Relaxed structures from a DFT study of B on N's site in GaAl7N8 (Cm)

They can include metastable forms and reference structures, such as a clean host or a free molecule. Learned potentials proposed many of the starting structures, and made any amorphous part.

A periodic cell (Al28BGa4N31, charge -2), relaxed in r2SCAN:
64
Lattice="-5.0094 -6.2314 -5.3961 5.0094 -6.2314 5.3961 -5.0098 -6.2314 5.3975" pbc="T T T"
Al -5.017 -7.799 -2.716
N -4.474 -6.23 -1.888
Al -2.54 -6.23 -1.874
N -4.377 -9.337 -1.837
Al -2.479 -9.318 -1.786
Al -2.48 -3.145 -1.787
N -1.96 -12.463 0.004
Ga -5.028 -9.362 -0.005
N -1.902 -9.413 0.02
N -6.97 -9.334 -0.013
Al -0.003 -9.315 0.014
Al -4.801 -6.231 0.003
B -2.027 -6.231 -0.011
Ga -0.087 -6.23 0.001
Al -0.002 -3.148 0.015
N -1.902 -3.049 0.018
N -4.403 -10.952 0.913
Al -7.521 -10.894 0.865
Al -2.513 -10.923 0.91
N 0.609 -10.87 0.898
Al -2.529 -7.84 0.932
N 0.684 -7.839 0.942
Al -2.528 -4.622 0.932
N 0.685 -4.623 0.943
N 0.609 -1.593 0.899
N -4.45 -7.832 0.969
N -6.904 -14.041 2.621
N -6.904 -10.884 2.62
Al -5.011 -13.993 2.706
N -1.9 -14.027 2.694
Al -5.011 -10.933 2.706
N -1.9 -10.897 2.694
Al -0.008 -10.894 2.679
Al -5.027 -7.806 2.723
Al 0.007 -7.798 2.684
Al 0.007 -4.664 2.685
N -1.893 -7.845 2.754
N -1.893 -4.617 2.754
N -4.311 -12.463 3.531
N -4.385 -6.232 3.548
Al -2.479 -6.231 3.547
N -4.431 -15.558 3.608
Al -2.526 -15.552 3.605
Al -2.437 -12.462 3.62
N -4.431 -9.368 3.609
Al -2.526 -9.372 3.606
N 0.632 -9.356 3.559
N 0.581 -6.231 3.597
Al 2.486 -6.231 3.602
N -1.811 -12.462 5.41
N -1.96 -9.359 5.384
Ga -0.018 -9.332 5.39
N -1.918 -6.231 5.371
Al -0.016 -6.231 5.391
Al -2.455 -14.001 6.311
Al -2.454 -10.923 6.311
Al -2.511 -7.8 6.263
Al 2.496 -7.772 6.306
N 0.606 -7.742 6.309
N 0.56 -10.862 6.365
N -1.904 -14.015 8.13
N -1.904 -10.91 8.13
Al -0.017 -10.889 8.119
Ga -0.007 -12.463 10.784

A periodic cell (Al28BGa4N31, atomic moments summing to 1.2 μB), relaxed in r2SCAN:
64
Lattice="-5.0094 -6.2314 -5.3961 5.0094 -6.2314 5.3961 -5.0098 -6.2314 5.3975" pbc="T T T"
Al -5 -7.804 -2.709
Al -2.508 -6.229 -1.959
N -4.38 -9.346 -1.844
Al -2.49 -9.335 -1.793
N -4.41 -6.231 -1.824
Al -2.491 -3.126 -1.795
Ga -5.033 -9.365 -0.016
N -1.913 -9.353 0.018
N -6.976 -9.333 -0.004
Al -0.003 -9.32 0.009
Al -4.944 -6.232 0.012
B -1.913 -6.237 0.019
N -1.913 -3.109 0.016
Al -0.002 -3.139 0.009
Al -7.521 -10.893 0.87
N -4.394 -10.941 0.904
Al -2.505 -10.916 0.908
N 0.609 -10.866 0.908
N 0.653 -7.819 0.923
N 0.654 -4.639 0.924
N 0.611 -1.595 0.907
Al -2.594 -7.883 1.016
N -4.463 -7.797 0.954
Al -2.589 -4.581 1.012
N -6.897 -10.882 2.648
N -6.896 -14.041 2.651
Al -4.993 -14.012 2.684
N -1.88 -14.031 2.693
Al -4.994 -10.913 2.683
N -1.881 -10.895 2.693
Al 0.008 -10.889 2.688
Al -5.039 -7.797 2.733
Al 0.003 -7.788 2.687
Al 0.004 -4.674 2.688
N -1.9 -7.824 2.758
N -1.899 -4.639 2.755
N -4.295 -12.462 3.477
N -4.429 -15.564 3.602
Al -2.525 -15.549 3.612
Al -2.431 -12.463 3.585
N -4.429 -9.362 3.603
Al -2.524 -9.376 3.614
N 0.629 -9.347 3.551
N -4.388 -6.231 3.552
Al -2.491 -6.231 3.593
N 0.575 -6.231 3.592
Al 2.477 -6.23 3.601
Ga -4.926 -12.459 5.311
N -1.862 -12.462 5.396
N -1.965 -9.36 5.394
Ga -0.021 -9.33 5.379
N -1.912 -6.23 5.395
Al -0.006 -6.232 5.391
N 3.052 -6.231 5.394
Ga 5.004 -6.23 5.391
Al -2.469 -14.007 6.313
Al -2.468 -10.918 6.314
N 0.551 -10.899 6.348
Al -2.51 -7.799 6.267
N 0.616 -7.755 6.301
Al 2.505 -7.778 6.304
N -1.915 -14.014 8.124
N -1.913 -10.91 8.124
Al -0.027 -10.898 8.128

A periodic cell (Al28BGa4N31, charge +2), relaxed in r2SCAN:
64
Lattice="-5.0094 -6.2314 -5.3961 5.0094 -6.2314 5.3961 -5.0098 -6.2314 5.3975" pbc="T T T"
Al -5.045 -7.78 -2.707
N -4.44 -9.353 -1.872
Al -2.608 -9.44 -1.874
N -4.499 -6.195 -1.814
Al -2.664 -6.114 -1.816
B -1.513 -7.707 -0.859
N -1.87 -9.12 -0.111
Al -5.005 -12.429 0.02
N -1.96 -12.39 0.005
Ga -0.004 -12.444 0.014
N -6.968 -9.336 0.013
Ga -5.044 -9.33 -0.017
N -1.911 -3.072 0.018
Al 0.001 -3.128 0.005
N -6.916 -12.447 0.057
Al -7.522 -10.88 0.927
N -4.385 -10.874 0.906
Al -2.511 -10.852 0.918
N 0.605 -10.849 0.921
N -4.478 -7.735 0.942
N 0.515 -4.737 0.86
N 0.62 -1.587 0.941
N 0.725 -7.851 1.011
Al -2.651 -7.737 1.011
Al -2.592 -4.464 1.016
Al -4.906 -13.978 2.747
N -1.906 -14.001 2.693
N -6.907 -10.884 2.746
Al -4.98 -10.862 2.702
N -1.887 -10.806 2.676
Al -0.018 -10.833 2.686
Al 0.02 -7.768 2.72
N -1.902 -7.738 2.702
N -1.916 -4.664 2.714
Al -0.032 -4.708 2.667
Al -5.035 -7.763 2.752
N -6.88 -13.992 2.929
N -4.268 -12.387 3.466
N -4.381 -15.583 3.582
Al -2.494 -15.546 3.612
Al -2.425 -12.406 3.569
N -4.418 -9.313 3.612
Al -2.526 -9.303 3.617
N 0.613 -9.324 3.592
Al 2.502 -9.305 3.615
N -4.392 -6.21 3.58
Al -2.507 -6.202 3.641
N 0.578 -6.21 3.618
Al 2.476 -6.226 3.601
Ga -4.929 -12.664 5.264
Al -4.894 -15.518 5.396
N -1.901 -12.442 5.389
Al -0.025 -12.431 5.404
N -1.991 -9.329 5.443
Ga -0.037 -9.312 5.406
Al -2.441 -13.997 6.337
Al -2.565 -10.934 6.275
N 0.593 -10.916 6.327
Al -2.515 -7.761 6.322
N 0.588 -7.735 6.331
Al 2.484 -7.725 6.31
N -1.893 -13.995 8.142
N -1.928 -10.914 8.074
Al -0.016 -10.898 8.121

A periodic cell (Al28BGa4N31, charge +2, atomic moments summing to 1 μB), relaxed in r2SCAN:
64
Lattice="-5.0094 -6.2314 -5.3961 5.0094 -6.2314 5.3961 -5.0098 -6.2314 5.3975" pbc="T T T"
Al -5.042 -7.764 -2.692
Al -2.634 -9.518 -1.912
N -4.451 -9.346 -1.853
N -4.457 -6.193 -1.791
Al -2.614 -6.145 -1.792
B -1.682 -7.845 -0.951
N -1.862 -9.181 -0.145
Al -5.001 -12.424 0.018
N -1.956 -12.396 0
Ga -0.001 -12.439 0.013
N -6.98 -9.32 0.029
Ga -5.041 -9.309 0.007
N -1.9 -3.054 0.019
Al 0.006 -3.091 0.011
N -6.91 -12.446 0.061
Al -7.515 -10.883 0.937
N -4.386 -10.874 0.919
Al -2.508 -10.857 0.909
N 0.609 -10.849 0.935
N -4.429 -7.71 0.933
N 0.559 -4.657 0.907
N 0.635 -7.801 0.957
Al -2.587 -7.677 0.975
Al -2.524 -4.527 0.992
N 0.63 -1.566 0.955
Al -4.893 -14.001 2.719
N -1.915 -13.981 2.706
Al -4.991 -10.863 2.714
N -1.9 -10.829 2.681
Al -0.013 -10.844 2.703
Al -5.023 -7.758 2.734
Al 0.009 -7.764 2.72
N -1.899 -7.74 2.7
Al -0.043 -4.692 2.692
N -1.914 -4.647 2.748
N -6.906 -10.9 2.752
N -6.867 -14.07 2.882
N -4.359 -12.412 3.539
N -4.379 -15.574 3.592
Al -2.488 -15.542 3.616
Al -2.475 -12.409 3.59
N -4.417 -9.309 3.611
Al -2.523 -9.301 3.606
N 0.62 -9.318 3.579
Al 2.513 -9.312 3.618
N -4.387 -6.21 3.582
Al -2.502 -6.199 3.642
N 0.586 -6.207 3.614
Al 2.487 -6.244 3.595
Al -4.888 -15.547 5.395
Ga -5.041 -12.512 5.356
N -1.909 -12.44 5.387
Al -0.027 -12.416 5.411
N -1.972 -9.325 5.426
Ga -0.013 -9.314 5.404
Al -2.491 -13.98 6.321
Al -2.541 -10.92 6.266
N 0.616 -10.906 6.324
Al -2.503 -7.769 6.318
N 0.605 -7.724 6.325
Al 2.5 -7.731 6.309
N -1.9 -14.006 8.112
N -1.905 -10.952 8.053
Al 0.01 -10.896 8.11

A periodic cell (Al28BGa4N31, charge +4), relaxed in r2SCAN:
64
Lattice="-5.0094 -6.2314 -5.3961 5.0094 -6.2314 5.3961 -5.0098 -6.2314 5.3975" pbc="T T T"
Ga -5.005 -6.232 -5.365
Al -5.076 -7.803 -2.671
N -4.358 -9.308 -1.828
Al -7.501 -9.389 -1.719
Al -2.474 -9.359 -1.743
N -4.59 -6.232 -1.719
Al -2.473 -3.105 -1.744
Al -2.826 -6.233 -1.413
N -6.894 -12.464 0.034
N -1.939 -12.464 0.015
Ga -5.017 -9.331 0
N -1.889 -9.336 0.027
N -1.889 -3.129 0.027
Al 0.011 -3.09 0.05
N -6.967 -9.364 0.083
Al 0.011 -9.374 0.05
Ga -0.12 -6.232 0.121
Al -7.53 -10.953 0.915
N -4.377 -10.916 0.904
Al -2.49 -10.918 0.901
N 0.559 -7.812 0.927
N -4.393 -7.742 0.946
N 0.558 -4.652 0.927
N 0.614 -10.886 0.99
Al -2.537 -7.92 1.039
Al -2.538 -4.544 1.039
N 0.613 -1.578 0.99
Al -4.784 -14.219 2.665
N -1.991 -14.037 2.743
N -1.989 -10.89 2.743
Al -0.065 -10.893 2.725
Al -4.784 -10.707 2.665
Al 0.025 -7.793 2.743
Al -5.011 -7.748 2.747
Al 0.025 -4.672 2.744
N -6.78 -13.77 2.803
N -6.778 -11.158 2.803
N -1.872 -7.789 2.752
N -1.872 -4.676 2.752
B -6.049 -12.464 2.956
N -4.651 -12.464 3.476
Al -2.455 -12.462 3.631
N 0.653 -9.387 3.568
N -4.374 -6.232 3.604
Al -2.483 -6.232 3.637
N 0.612 -6.232 3.611
Al 2.503 -6.232 3.614
N -4.388 -15.658 3.664
N -4.388 -9.268 3.664
Al -2.491 -9.307 3.678
N -2 -12.464 5.441
Ga -0.008 -9.365 5.396
Al 0.021 -6.232 5.395
Al -0.119 -12.464 5.493
N -1.958 -9.331 5.48
Al -2.548 -14.028 6.342
N 0.616 -10.954 6.343
Al -2.549 -10.899 6.342
N 0.632 -7.78 6.3
Al 2.518 -7.778 6.296
Al -2.521 -7.742 6.313
N -1.9 -14.047 8.116
N -1.9 -10.879 8.116
Al -0.003 -10.948 8.144

A periodic cell (Al28BGa4N31, charge -1, atomic moments summing to 0.6 μB), relaxed in r2SCAN:
64
Lattice="-5.0094 -6.2314 -5.3961 5.0094 -6.2314 5.3961 -5.0098 -6.2314 5.3975" pbc="T T T"
Al -5.022 -7.806 -2.725
N -4.482 -6.231 -1.883
Al -2.561 -6.231 -1.936
N -4.378 -9.338 -1.842
Al -2.485 -9.316 -1.794
Al -2.486 -3.146 -1.793
B -1.959 -6.231 -0.059
N -1.96 -12.462 0.002
Ga -5.024 -9.36 -0.011
N -6.966 -9.33 -0.01
N -1.91 -9.345 0.021
Al 0 -9.307 0.012
Al -4.874 -6.231 -0.01
Al 0 -3.155 0.012
N -1.91 -3.116 0.021
Al -7.521 -10.888 0.864
N -4.398 -10.945 0.911
Al -2.511 -10.906 0.906
N 0.606 -10.861 0.895
N 0.684 -7.833 0.941
N 0.684 -4.63 0.941
N 0.606 -1.601 0.895
N -4.445 -7.802 0.961
Al -2.555 -7.823 1.001
Al -2.555 -4.639 1.001
N -6.906 -14.041 2.625
N -6.906 -10.883 2.625
Al -5.007 -13.994 2.7
N -1.899 -14.035 2.688
Al -5.007 -10.931 2.7
N -1.899 -10.89 2.688
Al -0.012 -10.888 2.672
Al -5.03 -7.8 2.731
Al 0.011 -7.793 2.69
Al 0.011 -4.669 2.69
N -1.893 -7.831 2.768
N -1.893 -4.631 2.768
N -4.301 -12.463 3.52
N -4.434 -15.559 3.605
Al -2.529 -15.548 3.61
Al -2.431 -12.462 3.601
N -4.434 -9.367 3.605
Al -2.53 -9.377 3.611
N 0.631 -9.356 3.554
N -4.382 -6.231 3.551
Al -2.483 -6.231 3.585
N 0.581 -6.231 3.598
Al 2.483 -6.231 3.603
Ga -5.005 -12.463 5.384
N -1.829 -12.462 5.403
N -1.957 -9.364 5.387
Ga -0.014 -9.333 5.385
N -1.915 -6.231 5.389
Al -0.01 -6.231 5.394
Ga 5.003 -6.231 5.389
Al -2.453 -14.002 6.314
Al -2.452 -10.922 6.315
Al -2.512 -7.805 6.26
Al 2.499 -7.787 6.303
N 0.612 -7.748 6.307
N 0.564 -10.892 6.357
N -1.905 -14.017 8.135
N -1.905 -10.907 8.135
Al -0.021 -10.894 8.127

A periodic cell (Al28BGa4N31, charge +1, atomic moments summing to 1.8 μB), relaxed in r2SCAN:
64
Lattice="-5.0094 -6.2314 -5.3961 5.0094 -6.2314 5.3961 -5.0098 -6.2314 5.3975" pbc="T T T"
Al -5.02 -7.808 -2.711
Al -2.581 -6.231 -2.013
N -4.382 -9.342 -1.841
Al -2.493 -9.345 -1.803
N -4.447 -6.231 -1.825
Al -2.493 -3.117 -1.803
Ga -5.023 -9.364 -0.015
N -1.9 -9.384 0
N -6.967 -9.334 -0.001
Al -4.978 -6.232 0.001
B -1.926 -6.231 -0.006
N -1.9 -3.077 0
Al -7.516 -10.897 0.87
N -4.397 -10.941 0.917
Al -2.509 -10.933 0.905
N 0.615 -10.872 0.915
N -4.42 -7.776 0.935
N 0.644 -7.842 0.935
N 0.644 -4.62 0.936
N 0.615 -1.59 0.915
Al -2.563 -7.966 1.008
Al -2.564 -4.496 1.008
N -6.905 -14.036 2.663
Al -5.005 -14.019 2.694
N -1.903 -14.025 2.694
N -6.905 -10.888 2.663
Al -5.005 -10.907 2.694
N -1.903 -10.899 2.695
Al -0.011 -10.886 2.685
Al -5.022 -7.788 2.725
N -1.895 -7.817 2.738
Al 0.009 -7.792 2.706
Al 0.008 -4.671 2.706
N -1.895 -4.644 2.738
N -4.355 -12.463 3.533
N -4.425 -15.571 3.599
Al -2.524 -15.551 3.615
Al -2.455 -12.462 3.592
N -4.425 -9.354 3.599
Al -2.524 -9.373 3.615
N 0.627 -9.352 3.554
N -4.383 -6.231 3.554
Al -2.493 -6.231 3.591
N 0.584 -6.231 3.593
Al 2.489 -6.231 3.593
Al -5.003 -15.579 5.398
Ga -4.848 -12.462 5.397
N -1.888 -12.462 5.402
N -1.957 -9.36 5.395
Al -5.003 -9.346 5.398
Ga -0.013 -9.33 5.38
N -1.909 -6.231 5.389
Al -0.005 -6.231 5.393
N 3.056 -6.231 5.385
Al -2.468 -14.018 6.317
Al -2.468 -10.907 6.317
N 0.589 -10.919 6.331
Al -2.507 -7.796 6.266
N 0.612 -7.753 6.313
Al 2.5 -7.76 6.301
N -1.902 -14.016 8.111
N -1.902 -10.908 8.111
Al -0.013 -10.906 8.121
Ga -0.002 -12.463 10.788

A periodic cell (Al28BGa4N31, charge +3, atomic moments summing to 0.5 μB), relaxed in r2SCAN:
64
Lattice="-5.0094 -6.2314 -5.3961 5.0094 -6.2314 5.3961 -5.0098 -6.2314 5.3975" pbc="T T T"
Al -4.981 -7.799 -2.758
Al -2.472 -6.237 -1.954
N -4.352 -6.237 -1.863
Al -7.468 -9.323 -1.815
N -4.346 -9.309 -1.844
Al -2.472 -9.322 -1.811
Al -2.474 -3.153 -1.81
Ga -4.991 -9.382 -0.048
N -6.915 -9.315 -0.003
N -1.871 -9.316 -0.016
Ga -0.054 -6.236 -0.026
N -1.871 -3.159 -0.016
Al -7.467 -10.903 0.866
N -4.353 -10.918 0.902
Al -2.458 -10.898 0.881
N 0.656 -10.881 0.851
N 0.608 -7.812 0.908
N 0.608 -4.661 0.91
N 0.656 -1.595 0.851
Al -2.351 -7.792 0.958
N -4.309 -7.574 0.978
Al -2.351 -4.682 0.958
B -3.941 -6.237 1.724
Al 0.028 -10.907 2.638
N -6.867 -14.032 2.667
Al -4.972 -14.018 2.678
N -1.864 -14.013 2.672
N -6.867 -10.904 2.667
Al -4.972 -10.921 2.679
N -1.863 -10.923 2.672
Al -5.074 -7.914 2.741
N -1.806 -7.837 2.734
Al 0.075 -7.809 2.711
Al 0.075 -4.667 2.712
N -1.806 -4.638 2.734
N -4.287 -6.236 3.274
N -4.395 -12.47 3.547
N -4.371 -15.559 3.586
Al -2.503 -12.468 3.551
N -4.373 -9.378 3.584
Al -2.46 -9.383 3.581
N 0.661 -9.397 3.554
Al -2.33 -6.237 3.567
N 0.627 -6.238 3.594
Al 2.51 -6.238 3.574
Al -0.087 -12.469 5.205
Ga 0.017 -9.325 5.35
N 3.112 -6.237 5.349
Al -4.972 -15.564 5.378
N -1.915 -12.469 5.359
Al -4.972 -9.374 5.376
N -1.907 -9.391 5.393
Ga -4.982 -6.238 5.393
N -1.868 -6.237 5.382
Al 0.043 -6.237 5.386
Al -2.509 -14.01 6.282
Al -2.51 -10.927 6.281
Al -2.457 -7.802 6.262
N 0.657 -7.788 6.297
Al 2.551 -7.808 6.277
N 0.7 -11.132 6.375
N -1.905 -14.038 8.083
N -1.905 -10.901 8.083
Al -0.065 -10.79 8.137

A periodic cell (Al28BGa4N31, charge -2), relaxed in r2SCAN:
64
Lattice="-5.0094 -6.2314 -5.3961 5.0094 -6.2314 5.3961 -5.0098 -6.2314 5.3975" pbc="T T T"
Al -4.998 -7.76 -2.715
N -4.388 -9.346 -1.878
Al -2.504 -9.323 -1.827
Al -2.526 -6.199 -1.818
Al -2.492 -3.139 -1.81
N -4.424 -6.256 -1.718
Ga -4.95 -9.361 -0.013
N -6.887 -9.331 -0.019
N -1.958 -9.268 -0.049
Al -5.015 -6.244 0.046
N -1.972 -6.21 -0.001
Ga -0.021 -6.209 -0.013
N -1.91 -3.131 0.006
Al -0.006 -3.133 -0.005
Al -7.514 -10.909 0.899
N -4.283 -10.933 0.91
Al -2.295 -10.901 0.901
B 0.531 -10.902 0.907
N -4.396 -7.766 0.937
Al -2.515 -7.772 0.905
N 0.615 -7.761 0.901
Al -2.522 -4.666 0.914
N 0.615 -4.642 0.915
N 0.616 -1.661 0.91
N -6.921 -13.987 2.687
Al -5.022 -13.989 2.683
N -1.89 -14.015 2.699
N -6.823 -10.904 2.719
Al -4.939 -10.902 2.676
Al -5.02 -7.809 2.693
N -1.89 -7.799 2.697
Al 0.01 -7.82 2.682
N -1.905 -4.666 2.701
Al -0.005 -4.67 2.686
N -1.956 -10.897 2.791
Al -0.026 -10.908 2.762
N -4.413 -15.523 3.538
N -4.371 -6.279 3.494
Al -2.513 -15.571 3.607
N -4.382 -12.464 3.56
Al -2.495 -12.471 3.618
N -4.417 -9.342 3.603
Al -2.522 -9.333 3.616
N 0.626 -9.33 3.628
Al -2.485 -6.233 3.61
N 0.592 -6.231 3.554
Al 2.487 -6.246 3.569
N 2.989 -6.297 5.347
Al -5.033 -15.532 5.366
N -1.909 -12.466 5.423
N -1.963 -9.335 5.418
Ga -0.012 -9.33 5.435
Ga -5.019 -6.246 5.383
N -1.812 -6.243 5.376
Al 0.081 -6.216 5.383
Al -2.507 -14.047 6.29
Al -2.503 -10.903 6.308
N 0.599 -10.936 6.346
Al 2.505 -7.803 6.3
Al -2.514 -7.746 6.287
N 0.622 -7.743 6.33
N -1.91 -14.037 8.084
N -1.895 -10.904 8.104
Al 0.014 -10.907 8.145

A periodic cell (Al28BGa4N31, atomic moments summing to 1.2 μB), relaxed in r2SCAN:
64
Lattice="-5.0094 -6.2314 -5.3961 5.0094 -6.2314 5.3961 -5.0098 -6.2314 5.3975" pbc="T T T"
Al -5.004 -7.766 -2.711
N -4.388 -9.341 -1.87
Al -2.503 -9.34 -1.83
Al -2.505 -6.224 -1.791
Al -2.476 -3.113 -1.783
N -4.407 -6.249 -1.745
N -6.936 -9.341 -0.007
Ga -4.976 -9.35 -0.025
N -1.94 -9.322 -0.022
Al -5.008 -6.243 0.037
N -1.956 -6.228 0.011
Ga -0.008 -6.211 -0.003
N -1.897 -3.121 0.016
B 0.588 -10.953 0.903
N -4.367 -10.933 0.922
Al -2.446 -10.911 0.896
N -4.393 -7.774 0.917
Al -2.508 -7.782 0.915
N 0.611 -7.813 0.908
Al -2.508 -4.668 0.911
N 0.621 -4.636 0.919
N 0.607 -1.59 0.902
Al -7.356 -10.899 0.964
N -6.914 -14.001 2.696
Al -5.014 -13.991 2.686
N -1.89 -14.019 2.701
Al -4.949 -10.904 2.715
N -1.893 -10.896 2.723
Al -5.013 -7.816 2.677
N -1.89 -7.793 2.702
Al 0.002 -7.799 2.695
N -1.906 -4.665 2.703
Al -0.011 -4.665 2.688
N -6.832 -10.905 2.764
Al 0.017 -10.882 2.854
N -4.412 -15.552 3.549
N -4.376 -6.268 3.476
Al -2.507 -15.576 3.594
N -4.365 -12.466 3.567
Al -2.475 -12.471 3.606
N -4.402 -9.342 3.602
Al -2.507 -9.332 3.602
N 0.639 -9.306 3.623
Al -2.487 -6.228 3.598
N 0.579 -6.224 3.565
Al 2.472 -6.239 3.559
Al -5.066 -15.491 5.304
N -1.902 -12.464 5.41
Al -5.006 -9.349 5.395
N -1.964 -9.336 5.406
Ga -0.014 -9.327 5.438
N 2.972 -6.27 5.358
N -1.863 -6.228 5.394
Al 0.049 -6.228 5.381
Al -2.503 -14.029 6.296
Al -2.498 -10.904 6.302
N 0.61 -10.934 6.321
Al -2.512 -7.76 6.295
Al 2.5 -7.806 6.308
N 0.615 -7.741 6.329
N -1.904 -14.028 8.087
N -1.896 -10.908 8.097
Al 0.006 -10.911 8.099
Ga -0.081 -12.502 10.678

A periodic cell (Al28BGa4N31, charge +2), relaxed in r2SCAN:
64
Lattice="-5.0094 -6.2314 -5.3961 5.0094 -6.2314 5.3961 -5.0098 -6.2314 5.3975" pbc="T T T"
Al -5.019 -7.838 -2.722
N -4.383 -9.373 -1.867
Al -7.509 -9.373 -1.837
Al -2.509 -9.383 -1.841
N -4.403 -6.272 -1.829
Al -2.488 -6.295 -1.804
Al -2.357 -3.164 -1.816
N -6.904 -9.344 -0.073
Al -5.049 -12.452 0.023
N -6.981 -12.402 0.049
Ga -0.065 -12.434 0.018
Ga -4.973 -9.376 -0.031
N -1.95 -9.383 -0.008
Al -5.012 -6.261 -0.021
N -1.945 -6.295 0.013
N -1.922 -3.15 -0.005
Al -0.008 -3.136 -0.005
N -4.411 -10.956 0.936
Al -2.535 -10.953 0.887
N -4.416 -7.778 0.913
Al -2.539 -7.825 0.912
Al -2.503 -4.707 0.895
N 0.607 -4.694 0.915
N 0.597 -1.601 0.903
Al -7.421 -10.777 1.008
N 0.624 -8.066 1.05
B 1.074 -9.311 1.861
Al -0.088 -11.066 2.645
N -6.908 -14.062 2.687
Al -5.021 -14.068 2.678
N -1.906 -14.051 2.67
Al -4.962 -10.96 2.724
N -1.938 -10.936 2.692
Al -4.984 -7.805 2.712
N -1.978 -7.791 2.726
N -1.913 -4.698 2.682
Al -0.021 -4.679 2.696
N -6.828 -10.991 2.775
Al -0.154 -7.675 2.776
N 0.632 -9.348 3.334
N -4.414 -15.631 3.578
N -4.374 -12.547 3.579
Al -2.495 -12.525 3.591
N -4.431 -9.382 3.6
Al -2.547 -9.373 3.593
Al 2.485 -6.255 3.575
N -4.418 -6.233 3.569
Al -2.548 -6.201 3.633
N 0.564 -6.226 3.613
Al -5.112 -15.697 5.284
Ga -5.037 -12.46 5.366
N -1.913 -12.487 5.386
N -1.962 -9.357 5.373
Ga -0.037 -9.374 5.404
N 2.989 -6.272 5.373
Al -2.374 -14.059 6.286
N 0.609 -10.956 6.263
Al -2.506 -10.932 6.288
Al -2.524 -7.777 6.296
N 0.582 -7.788 6.277
Al 2.487 -7.825 6.281
N -1.871 -14.032 8.098
N -1.908 -10.94 8.074
Al -0.017 -10.948 8.059

A periodic cell (Al28BGa4N31, charge -1, atomic moments summing to 0.6 μB), relaxed in r2SCAN:
64
Lattice="-5.0094 -6.2314 -5.3961 5.0094 -6.2314 5.3961 -5.0098 -6.2314 5.3975" pbc="T T T"
Al -5.005 -7.755 -2.717
N -4.395 -9.335 -1.879
Al -2.512 -9.33 -1.832
N -4.425 -6.219 -1.765
Al -2.518 -6.207 -1.809
Al -2.479 -3.128 -1.8
N -6.918 -9.359 -0.004
Ga -4.967 -9.363 -0.022
N -1.986 -9.292 -0.034
Al -0.097 -9.29 -0.013
N -1.972 -6.218 0.003
Ga -0.018 -6.211 -0.006
N -1.9 -3.124 0.008
Al -7.412 -10.958 0.934
N -4.33 -10.939 0.917
Al -2.391 -10.905 0.899
B 0.604 -10.926 0.906
N -4.408 -7.764 0.909
Al -2.529 -7.771 0.909
N 0.606 -7.79 0.908
Al -2.515 -4.663 0.91
N 0.615 -4.635 0.915
N 0.611 -1.613 0.902
N -6.917 -13.996 2.693
Al -5.014 -14.002 2.705
N -1.893 -14.025 2.71
N -6.814 -10.909 2.748
Al -4.938 -10.907 2.701
Al -5.019 -7.813 2.672
N -1.889 -7.797 2.692
Al 0.009 -7.794 2.694
N -1.907 -4.666 2.701
Al -0.008 -4.662 2.686
N -1.936 -10.895 2.757
Al -0.022 -10.834 2.788
N -4.367 -6.276 3.465
N -4.427 -15.558 3.589
Al -2.518 -15.582 3.613
N -4.371 -12.471 3.57
Al -2.485 -12.473 3.613
N -4.408 -9.336 3.599
Al -2.517 -9.329 3.609
N 0.636 -9.296 3.634
Al -2.477 -6.236 3.602
N 0.597 -6.219 3.56
Al 2.489 -6.241 3.567
N -1.909 -12.473 5.417
Al -0.007 -12.464 5.418
Al -5.009 -9.349 5.392
N -1.964 -9.343 5.412
Ga -0.012 -9.322 5.442
N -1.803 -6.27 5.371
N 3.002 -6.275 5.357
Al 0.082 -6.236 5.385
Al -2.509 -14.051 6.292
Al -2.503 -10.91 6.304
N 0.604 -10.931 6.33
Al -2.508 -7.76 6.29
Al 2.518 -7.803 6.308
N 0.634 -7.75 6.35
N -1.907 -14.033 8.084
N -1.896 -10.904 8.099
Al 0.008 -10.91 8.117
Ga -0.011 -12.472 10.703

A periodic cell (Al28BGa4N31, charge +1, atomic moments summing to 1.8 μB), relaxed in r2SCAN:
64
Lattice="-5.0094 -6.2314 -5.3961 5.0094 -6.2314 5.3961 -5.0098 -6.2314 5.3975" pbc="T T T"
Al -5.009 -7.787 -2.695
N -4.382 -9.345 -1.855
Al -2.498 -9.343 -1.83
N -4.414 -6.247 -1.766
Al -2.507 -6.229 -1.798
Al -2.48 -3.113 -1.795
N -6.934 -9.325 -0.015
Ga -4.97 -9.329 -0.024
N -1.934 -9.325 -0.013
Al -5.009 -6.239 0.034
N -1.958 -6.224 0.003
Ga -0.013 -6.198 -0.006
N -1.9 -3.116 0.007
Al 0 -3.135 0
Al -7.24 -10.911 0.9
N -4.402 -10.933 0.915
Al -2.489 -10.897 0.903
B 0.626 -10.908 0.896
N -4.394 -7.762 0.927
Al -2.511 -7.773 0.916
N 0.615 -7.791 0.918
Al -2.507 -4.666 0.909
N 0.618 -4.64 0.924
N 0.618 -1.611 0.921
N -6.909 -14.005 2.695
Al -5.011 -13.995 2.676
N -1.893 -14.017 2.7
N -6.87 -10.907 2.725
Al -4.963 -10.903 2.716
N -1.93 -10.899 2.72
Al -5.013 -7.804 2.689
N -1.894 -7.796 2.699
Al 0.001 -7.79 2.7
N -1.901 -4.667 2.702
Al -0.002 -4.67 2.697
Al -0.07 -10.905 2.898
N -4.376 -6.244 3.532
N -4.413 -15.554 3.563
Al -2.505 -15.575 3.584
N -4.384 -12.466 3.563
Al -2.499 -12.479 3.609
N -4.416 -9.34 3.603
Al -2.522 -9.327 3.605
N 0.631 -9.333 3.583
Al -2.475 -6.231 3.589
N 0.598 -6.229 3.578
Al 2.49 -6.229 3.566
Al -5.079 -15.407 5.294
Ga -5.072 -6.362 5.313
N -1.901 -12.462 5.404
N -1.955 -9.346 5.399
Ga -0.009 -9.34 5.424
N -1.857 -6.255 5.382
Al 0.052 -6.245 5.375
N 3.022 -6.242 5.382
Al -2.498 -14.015 6.303
Al -2.499 -10.907 6.302
N 0.611 -10.935 6.323
Al -2.496 -7.784 6.299
N 0.623 -7.755 6.314
Al 2.504 -7.806 6.31
N -1.899 -14.022 8.095
N -1.893 -10.906 8.096
Al 0.002 -10.902 8.098
